Relaxed point defects in Ag2CdSnSeS3 (Cm)

Each is one defect in a periodic cell, named by the atoms that it adds and removes. Nearby atoms may have rearranged, and its site needn't be the most stable one. Unless it was free, the lattice is the bulk crystal's, which may come from another functional.

Cr in place of one Ag atom (Ag11Cd6CrS18Se6Sn6, charge +3, atomic moments summing to 1.8 μB), relaxed in r2SCAN+rVV10:
48
Lattice="8.1808 -4.0459 -5.9978 -8.2478 4.0459 -6.0034 8.2143 8.0919 0.0028" pbc="T T T"
S 1.816 2.112 -10.715
S 6.15 6.133 -10.594
Cd 2.002 -0.059 -9.157
Cd 6.085 4.025 -9.126
Sn 1.894 4.087 -9.13
Sn 6.14 8.032 -9.091
S 8.192 4.022 -7.675
S -0.036 4.052 -7.68
S 4.161 8.069 -7.715
S 4.07 0.043 -7.65
Se 3.915 4.075 -7.598
Se -0.082 0.023 -7.531
Se -4.19 3.938 -7.507
Se 12.138 4.056 -7.463
Se -0.088 8.127 -7.498
Se 8.104 -0.113 -7.408
Ag -0.013 10.371 -6.096
Cr 8.107 -2.151 -6.013
Ag 4.092 -1.83 -5.959
Ag 12.33 1.846 -5.99
Ag 4.079 1.962 -6.014
Ag 0.006 2.208 -5.993
Ag 8.213 2.194 -6.001
Ag -0.019 5.92 -5.985
Ag 8.184 5.912 -6.021
Ag 4.097 6.243 -5.983
Ag -4.124 6.08 -5.947
Ag 4.127 9.828 -5.944
S 6.222 -2.092 -4.603
S 10.25 1.969 -4.587
S 6.128 2.165 -4.585
S 2.02 9.987 -4.599
S 2.043 1.98 -4.544
S -2.038 2.063 -4.523
S -2.068 5.91 -4.506
S 6.15 6.011 -4.518
S 2.026 6.111 -4.523
S 10.226 6.195 -4.545
Sn 2.1 0.044 -3.102
Cd 6.124 0.094 -3.126
Sn 6.148 4.065 -3.056
Cd 10.263 4.071 -3.109
Sn 1.988 8.078 -3.084
Sn -2.147 3.973 -3.05
Cd 2.143 4.05 -3.041
Cd 6.06 8.073 -3.045
S 0.101 0.207 -1.601
S 4.219 3.968 -1.585

Cr in place of one Ag atom (Ag11Cd6CrS18Se6Sn6, charge +1, atomic moments summing to 3.3 μB), loosely relaxed in r2SCAN+rVV10:
48
Lattice="8.1808 -4.0459 -5.9978 -8.2478 4.0459 -6.0034 8.2143 8.0919 0.0028" pbc="T T T"
S 1.838 2.022 -10.576
S 6.151 6.192 -10.566
Cd 1.99 -0.097 -9.07
Sn 1.922 4.035 -9.098
Cd 6.103 4.061 -9.138
Sn 6.135 8.087 -9.061
S 8.203 3.998 -7.678
S 4.135 8.089 -7.717
S 4.096 0.004 -7.65
S 0.007 4.089 -7.635
Se 3.954 4.066 -7.584
Se 8.018 -0.093 -7.491
Se -4.215 3.984 -7.527
Se 12.193 4.042 -7.506
Se -0.112 8.143 -7.525
Se 8.099 8.08 -7.472
Ag -0.016 10.393 -6.08
Cr 8.14 -2.185 -5.983
Ag 4.212 -1.877 -5.968
Ag 4.107 1.925 -6.03
Ag 12.338 1.859 -5.969
Ag 8.204 2.133 -6.011
Ag -0.005 2.2 -5.995
Ag 8.228 5.853 -5.989
Ag -0.033 5.983 -5.955
Ag -4.23 6.15 -5.985
Ag 4.105 6.24 -5.99
Ag 4.069 9.886 -5.973
S 10.242 1.905 -4.572
S 2.054 1.957 -4.563
S -2.08 2.107 -4.567
S 6.134 2.16 -4.556
S -2.137 5.975 -4.565
S 10.302 6.149 -4.58
S 2 9.982 -4.561
S 6.277 -2.032 -4.53
S 6.16 6.003 -4.535
S 2.036 6.12 -4.527
Sn 2.09 0.005 -3.143
Cd 6.161 0.117 -3.061
Sn -2.159 4.037 -3.109
Cd 2.044 4.026 -3.062
Cd 10.245 4.026 -3.128
Sn 6.11 4.071 -3.06
Sn 2.002 8.064 -3.071
Cd 6.128 8.109 -3.099
S 0.125 0.151 -1.676
S 4.154 4.021 -1.627

Cr in place of one Ag atom (Ag11Cd6CrS18Se6Sn6, charge -1, atomic moments summing to 3.2 μB), loosely relaxed in r2SCAN+rVV10:
48
Lattice="8.1808 -4.0459 -5.9978 -8.2478 4.0459 -6.0034 8.2143 8.0919 0.0028" pbc="T T T"
S 1.735 1.851 -10.884
S 6.135 6.17 -10.548
Cd 1.943 -0.006 -9.197
Sn 2.127 3.855 -9.1
Sn 6.088 8.076 -9.053
Cd 6.112 4.089 -9.039
S 4.051 0.006 -7.704
S 4.094 8.128 -7.697
S 8.245 3.989 -7.637
S 0.046 4.12 -7.642
Se 8.03 -0.084 -7.512
Se -4.201 4.017 -7.548
Se 12.226 4.033 -7.506
Se 8.094 8.063 -7.499
Se -0.114 8.166 -7.516
Se 4.179 4.223 -7.34
Cr 8.001 -2.292 -6.144
Ag 4.08 1.948 -6.101
Ag 0.02 2.216 -6.052
Ag 4.183 -1.853 -6.003
Ag 8.177 2.092 -5.957
Ag 8.244 5.854 -5.978
Ag -0.041 5.989 -5.989
Ag -4.196 6.194 -5.977
Ag 4.116 9.947 -5.968
Ag 0.006 10.375 -6.003
Ag 12.277 1.853 -5.911
Ag 4.097 6.391 -5.864
S 2.051 1.952 -4.559
S -2.05 2.157 -4.556
S 10.295 6.182 -4.568
S 6.196 -2.109 -4.524
S 10.211 1.935 -4.522
S 6.095 2.106 -4.521
S -2.12 6.041 -4.534
S 6.193 5.997 -4.512
S 2.002 6.125 -4.499
S 2.033 9.948 -4.542
Cd 10.223 4.031 -3.158
Sn 2.064 0.015 -3.111
Cd 6.229 0.02 -3.05
Cd 2.04 4.018 -3.059
Sn 6.121 4.043 -3.066
Sn -2.151 4.092 -3.098
Cd 6.113 8.128 -3.141
Sn 2.019 8.055 -3.036
S 0.047 0.015 -1.756
S 4.163 4.056 -1.634

Cr in place of one Ag atom (Ag11Cd6CrS18Se6Sn6, charge -3, atomic moments summing to 3.2 μB), loosely relaxed in r2SCAN+rVV10:
48
Lattice="8.1808 -4.0459 -5.9978 -8.2478 4.0459 -6.0034 8.2143 8.0919 0.0028" pbc="T T T"
S 1.944 2.05 -10.515
S 6.107 6.098 -10.485
Cd 6.11 4.024 -9.157
Sn 5.668 8.331 -9.201
Cd 1.783 -0.075 -9.008
Sn 1.983 4.003 -9.021
S 4.058 -0.036 -7.752
Se 8.089 0.123 -7.669
Se -4.254 4.011 -7.659
S 8.199 4.028 -7.681
S 0.055 4.088 -7.582
Se 7.855 8.031 -7.566
Se 4.023 3.938 -7.511
Se 12.198 4.025 -7.544
Se -0.1 8.186 -7.521
S 3.859 7.785 -7.359
Ag 4.085 9.953 -6.199
Cr 8.411 -1.812 -6.103
Ag 0.026 2.046 -6.051
Ag -4.277 6.124 -6.125
Ag 4.497 -1.833 -5.981
Ag 4.095 1.726 -5.971
Ag 8.177 2.19 -5.964
Ag -0.052 6.034 -5.975
Ag 8.419 5.968 -6.005
Ag 12.354 1.909 -5.919
Ag 0.009 10.34 -5.9
Ag 4.202 5.942 -5.728
S 6.614 -1.533 -4.77
S 10.583 5.756 -4.805
S 2.047 1.851 -4.577
S -2.104 2.071 -4.622
S -2.181 5.96 -4.627
S 10.218 1.821 -4.55
S 6.118 2.285 -4.526
S 1.984 6.138 -4.508
S 6.331 6.085 -4.481
S 2.089 10.024 -4.531
Sn 1.72 -0.337 -3.163
Cd 2.086 3.923 -3.228
Sn -2.178 4.011 -3.188
Cd 10.323 3.963 -3.089
Sn 2.003 8.09 -3.068
Cd 6.176 0.181 -3.039
Sn 6.121 4.167 -3.023
Cd 6.214 8.185 -3.002
S 4.117 4.097 -1.668
S -0.279 0.281 -1.197

Cr in place of one Ag atom (Ag11Cd6CrS18Se6Sn6, charge -2, atomic moments summing to 2.5 μB), loosely relaxed in r2SCAN+rVV10:
48
Lattice="8.1808 -4.0459 -5.9978 -8.2478 4.0459 -6.0034 8.2143 8.0919 0.0028" pbc="T T T"
S 1.813 1.831 -10.902
S 6.128 6.241 -10.486
Cd 1.866 -0.025 -9.173
Sn 2.083 3.821 -9.058
Cd 6.103 4.163 -9.063
Cd 1.996 7.975 -9.05
Sn 5.928 8.322 -9.023
S 4.015 0.008 -7.739
Se 8.067 -0.025 -7.572
Se -4.122 3.99 -7.608
S 8.226 3.968 -7.636
S 0.014 4.132 -7.612
Se 12.209 4.001 -7.502
S 3.937 7.92 -7.47
Se 8.091 8.007 -7.481
Se -0.14 8.202 -7.481
Se 4.139 4.188 -7.364
Cr 8.201 -2.139 -6.244
Ag 4.062 1.914 -6.109
Ag -0.007 2.151 -6.102
Ag -4.161 6.169 -6.061
Ag 4.178 -1.853 -6.029
Ag 8.312 5.845 -5.977
Ag -0.094 6.014 -5.98
Ag 4.093 9.92 -6.035
Ag -0.049 10.438 -5.962
Ag 8.183 2.109 -5.926
Ag 12.313 1.848 -5.836
Ag 4.119 6.212 -5.666
S 6.376 -1.869 -4.87
S 2.038 1.899 -4.579
S -2.075 2.15 -4.579
S 10.206 1.87 -4.498
S 6.079 2.172 -4.535
S 6.274 6.016 -4.47
S -2.157 6.07 -4.523
S 1.936 6.111 -4.475
S 10.355 6.056 -4.528
S 2.026 9.953 -4.548
Cd 6.292 0.017 -3.173
Sn 2.093 -0.055 -3.127
Cd 2.062 3.965 -3.108
Sn -2.176 4.092 -3.116
Cd 6.117 8.166 -3.112
Sn 6.117 4.065 -3.031
Sn 2.001 8.064 -3.04
S 0.072 0.083 -1.719
S 4.134 4.091 -1.638

Cr in place of one Ag atom (Ag31Cd16CrS48Se16Sn16, atomic moments summing to 3.9 μB), relaxed in r2SCAN+rVV10:
128
Lattice="0 16.1838 0 -16.4285 0 -0.0056 -8.1473 8.0919 11.9984" pbc="T T T"
Cr -16.419 1.761 0.022
Ag -8.171 1.854 0.039
Ag -12.358 2.15 0.012
Ag -4.005 2.177 0.02
Ag -12.288 5.893 0.02
Ag -4.076 5.893 0.001
Ag -8.174 9.946 0.011
Ag -12.294 10.267 0.003
Ag -4.071 10.281 0.006
Ag -12.288 13.982 0.013
Ag -4.066 13.986 0.019
S -10.286 1.931 1.422
S -1.962 1.937 1.447
S -14.47 2.113 1.407
S -6.114 2.124 1.431
S -14.373 5.991 1.444
S -6.149 5.988 1.449
S -10.248 6.164 1.444
S -2.038 6.171 1.437
S -10.258 10.026 1.449
S -14.376 10.216 1.446
S -14.38 14.078 1.431
S -6.154 14.076 1.444
S -10.256 14.254 1.444
S -2.038 10.031 1.451
S -6.146 10.216 1.455
S -2.035 14.261 1.455
Cd -10.272 4.042 2.874
Sn -14.398 4.059 2.915
Sn -6.173 4.051 2.908
Cd -2.046 4.075 2.892
Cd -14.383 8.099 2.884
Sn -10.292 8.092 2.916
Cd -6.162 8.098 2.896
Sn -2.072 8.094 2.914
Sn -14.405 12.15 2.907
Cd -10.278 12.135 2.892
Sn -6.184 12.147 2.92
Cd -2.058 12.136 2.89
Cd -14.402 16.18 2.874
Sn -10.303 16.189 2.902
Cd -6.167 16.19 2.876
Sn -2.065 16.176 2.937
S -8.152 4.032 4.299
S -16.366 4.062 4.321
S -12.265 8.09 4.313
S -4.04 8.092 4.318
S -16.37 12.15 4.313
S -8.156 12.148 4.318
S -12.279 16.204 4.295
S -4.05 16.2 4.311
Se -12.389 4.034 4.473
Se -4.172 4.031 4.472
Se -16.506 8.091 4.477
Se -8.293 8.09 4.478
Se -12.408 12.149 4.474
Se -4.18 12.152 4.478
Se -16.5 16.177 4.496
Se -8.298 16.19 4.462
Ag -16.349 5.902 6.021
Ag -8.149 5.877 5.981
Ag -20.473 6.208 5.988
Ag -12.241 6.211 5.992
Ag -20.449 9.946 5.992
Ag -12.258 9.945 5.993
Ag -16.354 10.272 5.989
Ag -8.142 10.269 5.995
Ag -16.351 13.974 6.028
Ag -8.145 14.004 6.001
Ag -20.478 14.33 6.001
Ag -12.24 14.334 5.988
Ag -20.476 18.027 6.027
Ag -12.238 18.029 6.019
Ag -16.359 18.374 5.999
Ag -8.151 18.357 5.997
S -18.441 5.982 7.447
S -6.125 6.162 7.441
S -14.329 10.031 7.449
S -6.101 10.045 7.433
S -18.429 10.21 7.447
S -10.228 10.222 7.436
S -14.328 18.124 7.447
S -18.433 18.3 7.448
S -10.211 5.991 7.455
S -14.316 6.175 7.452
S -18.443 14.065 7.451
S -10.218 14.085 7.456
S -14.314 14.26 7.452
S -6.123 14.253 7.463
S -6.128 18.124 7.464
S -10.215 18.313 7.465
Cd -18.444 8.094 8.884
Sn -14.362 8.103 8.92
Cd -10.269 8.11 8.873
Sn -6.127 8.107 8.893
Sn -18.476 12.134 8.921
Cd -14.344 12.141 8.891
Sn -10.258 12.142 8.919
Cd -6.122 12.136 8.904
Cd -18.454 16.179 8.886
Sn -14.364 16.192 8.916
Cd -10.241 16.192 8.903
Sn -6.156 16.186 8.93
Sn -18.474 20.233 8.912
Cd -14.349 20.238 8.883
Sn -10.254 20.247 8.928
Cd -6.137 20.242 8.902
S -16.332 8.11 10.317
S -8.129 8.186 10.307
S -20.438 12.133 10.33
S -12.229 12.13 10.321
S -16.335 16.192 10.314
S -8.123 16.164 10.341
S -20.443 20.233 10.315
S -12.232 20.242 10.317
Se -20.571 8.083 10.464
Se -12.366 8.095 10.487
Se -8.249 12 10.526
Se -16.472 12.127 10.474
Se -20.577 16.18 10.478
Se -12.37 16.192 10.484
Se -16.472 20.231 10.47
Se -8.26 20.283 10.504
Ag -24.544 14.229 11.96
Ag -16.325 14.308 11.985
Ag -24.546 18.055 11.971
Ag -16.33 22.411 11.987
Ag -24.557 22.507 11.971

Cr in place of one Ag atom (Ag31Cd16CrS48Se16Sn16, charge +2, atomic moments summing to 2.6 μB), relaxed in r2SCAN+rVV10:
128
Lattice="0 16.1838 0 -16.4285 0 -0.0056 -8.1473 8.0919 11.9984" pbc="T T T"
Ag -12.264 5.87 0.004
Ag -4.073 5.877 -0.002
Ag -8.16 9.921 0.022
Ag -12.284 10.262 0.016
Ag -4.053 10.275 0.01
Ag -12.276 13.911 0.043
Ag -4.038 13.948 0.033
Ag -8.201 1.853 0.079
Ag -12.475 2.035 0.065
Ag -3.932 2.131 0.09
S -10.347 1.933 1.411
S -1.789 1.937 1.366
S -6.089 2.128 1.394
S -6.139 5.996 1.446
S -10.239 6.177 1.436
S -2.03 6.189 1.43
S -14.379 10.23 1.438
S -14.399 14.087 1.414
S -6.14 14.07 1.424
S -10.239 14.259 1.426
S -1.98 14.252 1.423
S -14.568 2.137 1.459
S -14.346 5.998 1.462
S -10.249 10.03 1.451
S -2.021 10.031 1.456
S -6.132 10.217 1.452
Cd -10.291 4.065 2.849
Cd -6.153 16.187 2.833
Sn -6.169 4.054 2.883
Cd -2.045 4.111 2.882
Cd -14.375 8.141 2.902
Sn -10.288 8.099 2.912
Cd -6.145 8.107 2.894
Sn -2.062 8.108 2.932
Cd -10.287 12.146 2.876
Cd -2.058 12.129 2.898
Sn -14.418 12.154 2.908
Sn -6.185 12.151 2.906
Sn -18.395 16.137 2.914
Cd -14.362 16.107 2.948
Sn -10.282 16.181 2.891
Sn -14.442 4.133 2.983
S -3.991 16.263 4.224
S -8.155 3.987 4.261
S -12.253 8.057 4.323
S -4.035 8.087 4.336
S -16.374 12.173 4.327
S -8.162 12.16 4.299
S -12.235 16.195 4.324
Se -4.165 3.984 4.448
S -16.404 4.065 4.367
Se -8.268 16.194 4.439
Se -12.406 3.959 4.466
Se -16.493 8.094 4.49
Se -8.282 8.077 4.466
Se -12.408 12.175 4.464
Se -4.185 12.223 4.476
Se -16.464 16.173 4.54
Ag -8.156 5.842 5.914
Ag -20.44 10.013 5.937
Ag -12.276 9.954 5.948
Ag -8.138 10.268 5.939
Ag -12.249 6.146 5.981
Ag -4.107 6.156 5.976
Ag -16.351 10.289 5.998
Ag -8.121 14.01 5.973
Ag -12.157 14.326 6.034
Ag -4.056 14.445 5.967
Ag -20.487 17.978 6.048
Ag -8.122 18.343 5.989
Ag -16.35 18.371 6.048
Ag -16.392 5.929 6.071
Ag -16.346 13.943 6.106
Ag -12.189 17.974 6.094
S -10.198 5.959 7.434
S -6.187 6.191 7.449
S -6.11 10.079 7.407
S -18.445 10.211 7.441
S -10.216 10.186 7.404
S -18.501 5.981 7.451
S -14.32 6.181 7.453
S -14.314 10.042 7.45
S -10.143 14.028 7.524
S -18.476 14.064 7.456
S -14.27 14.261 7.458
S -6.113 14.266 7.463
S -14.304 18.126 7.461
S -6.124 18.126 7.481
S -18.441 18.297 7.451
S -10.158 18.288 7.492
Cd -10.382 8.073 8.816
Cd -18.446 8.101 8.879
Sn -14.384 8.114 8.919
Sn -6.104 8.151 8.853
Sn -18.462 12.127 8.926
Cd -14.342 12.148 8.901
Sn -10.281 12.058 8.92
Cd -22.45 12.157 8.874
Cd -18.461 16.18 8.895
Sn -14.365 16.192 8.926
Cd -10.264 16.17 8.934
Sn -6.135 16.191 8.947
Sn -18.472 20.23 8.916
Cd -14.358 20.25 8.894
Sn -10.258 20.235 8.933
Cd -6.129 20.256 8.906
S -16.347 8.123 10.325
S -8.176 8.305 10.289
S -16.34 16.188 10.31
S -8.119 16.15 10.347
S -20.446 20.21 10.314
S -12.229 20.227 10.316
S -20.417 12.069 10.373
S -12.208 12.083 10.353
Se -20.602 8.034 10.469
Se -12.385 8.076 10.504
Se -16.462 12.123 10.484
Se -20.572 16.169 10.501
Se -12.377 16.181 10.504
Se -16.476 20.211 10.478
Se -8.25 20.32 10.512
Se -8.203 12.013 10.559
Cr -24.474 9.953 11.939
Ag -8.113 18.071 11.947
Ag -8.111 22.598 11.88
Ag -24.508 14.281 11.985
Ag -16.309 14.309 11.977
Ag -16.313 22.398 11.962
